Relaxed crystal structures

CuFeS4 (P21/c), relaxed in r2SCAN:
{"group": "P2_1/c", "cell": {"a": 5.619, "b": 5.588, "c": 5.574, "beta": 90.77}, "sites": [["Fe", "2a", 0, 0, 0], ["Cu", "2d", 0.5, 0, 0.5], ["S", "4e", 0.0929, 0.1181, 0.619], ["S", "4e", 0.3813, 0.5992, 0.5985]]}

Fe2AsS3 (P21), relaxed in r2SCAN:
{"group": "P2_1", "cell": {"a": 5.551, "b": 5.532, "c": 5.535, "beta": 90.19}, "sites": [["Fe", "2a", -0.0035, 0.0101, 0.7605], ["Fe", "2a", 0.5055, 0, 0.2488], ["As", "2a", 0.1225, 0.1228, 0.3681], ["S", "2a", 0.8787, 0.8889, 0.1366], ["S", "2a", 0.3869, 0.6197, 0.3661], ["S", "2a", 0.6134, 0.3866, 0.1314]]}

Co3FeS4 (P-42m), relaxed in r2SCAN:
{"group": "P-42m", "cell": {"a": 5.202, "c": 5.293}, "sites": [["Fe", "1a", 0, 0, 0], ["Co", "1d", 0.5, 0.5, 0], ["Co", "2e", 0.5, 0, 0], ["S", "4n", 0.2485, 0.2485, 0.2413]]}

FeV2S6 (C2/m), relaxed in r2SCAN:
{"group": "C2/m", "cell": {"a": 5.51, "b": 9.896, "c": 6.112, "beta": 90.57}, "sites": [["Fe", "2a", 0, 0, 0], ["V", "4g", 0, 0.3505, 0], ["S", "4i", 0.3232, 0, 0.7572], ["S", "8j", 0.1589, 0.1655, 0.2214]]}

FeV2S6 (P-31m), no spin, relaxed in r2SCAN:
{"group": "P-31m", "cell": {"a": 5.498, "c": 6.069}, "sites": [["Fe", "1a", 0, 0, 0], ["V", "2c", "1/3", "2/3", 0], ["S", "6k", 0.3273, 0, 0.2331]]}

CoFeSeS3 (Pm), no spin, relaxed in r2SCAN:
{"group": "Pm", "cell": {"a": 4.602, "b": 3.454, "c": 5.491, "beta": 88.8}, "sites": [["Co", "1a", 0, 0, 0.99], ["Fe", "1b", 0.5154, 0.5, 0.5048], ["Se", "1a", 0.2134, 0, 0.3741], ["S", "1a", 0.7936, 0, 0.6267], ["S", "1b", 0.7094, 0.5, 0.123], ["S", "1b", 0.3005, 0.5, 0.8731]]}

CoFeSeS3 (Pm), relaxed in r2SCAN:
{"group": "Pm", "cell": {"a": 4.592, "b": 3.491, "c": 5.508, "beta": 90.39}, "sites": [["Co", "1a", 0, 0, 0.99], ["Fe", "1b", 0.5145, 0.5, 0.5034], ["Se", "1a", 0.2084, 0, 0.3781], ["S", "1a", 0.7987, 0, 0.6209], ["S", "1b", 0.6934, 0.5, 0.1175], ["S", "1b", 0.317, 0.5, 0.8764]]}

FeIrS4 (P21/c), relaxed in r2SCAN:
{"group": "P2_1/c", "cell": {"a": 5.555, "b": 5.546, "c": 5.556, "beta": 90.56}, "sites": [["Fe", "2a", 0, 0, 0], ["Ir", "2d", 0.5, 0, 0.5], ["S", "4e", 0.1121, 0.1261, 0.6259], ["S", "4e", 0.3654, 0.6177, 0.6178]]}
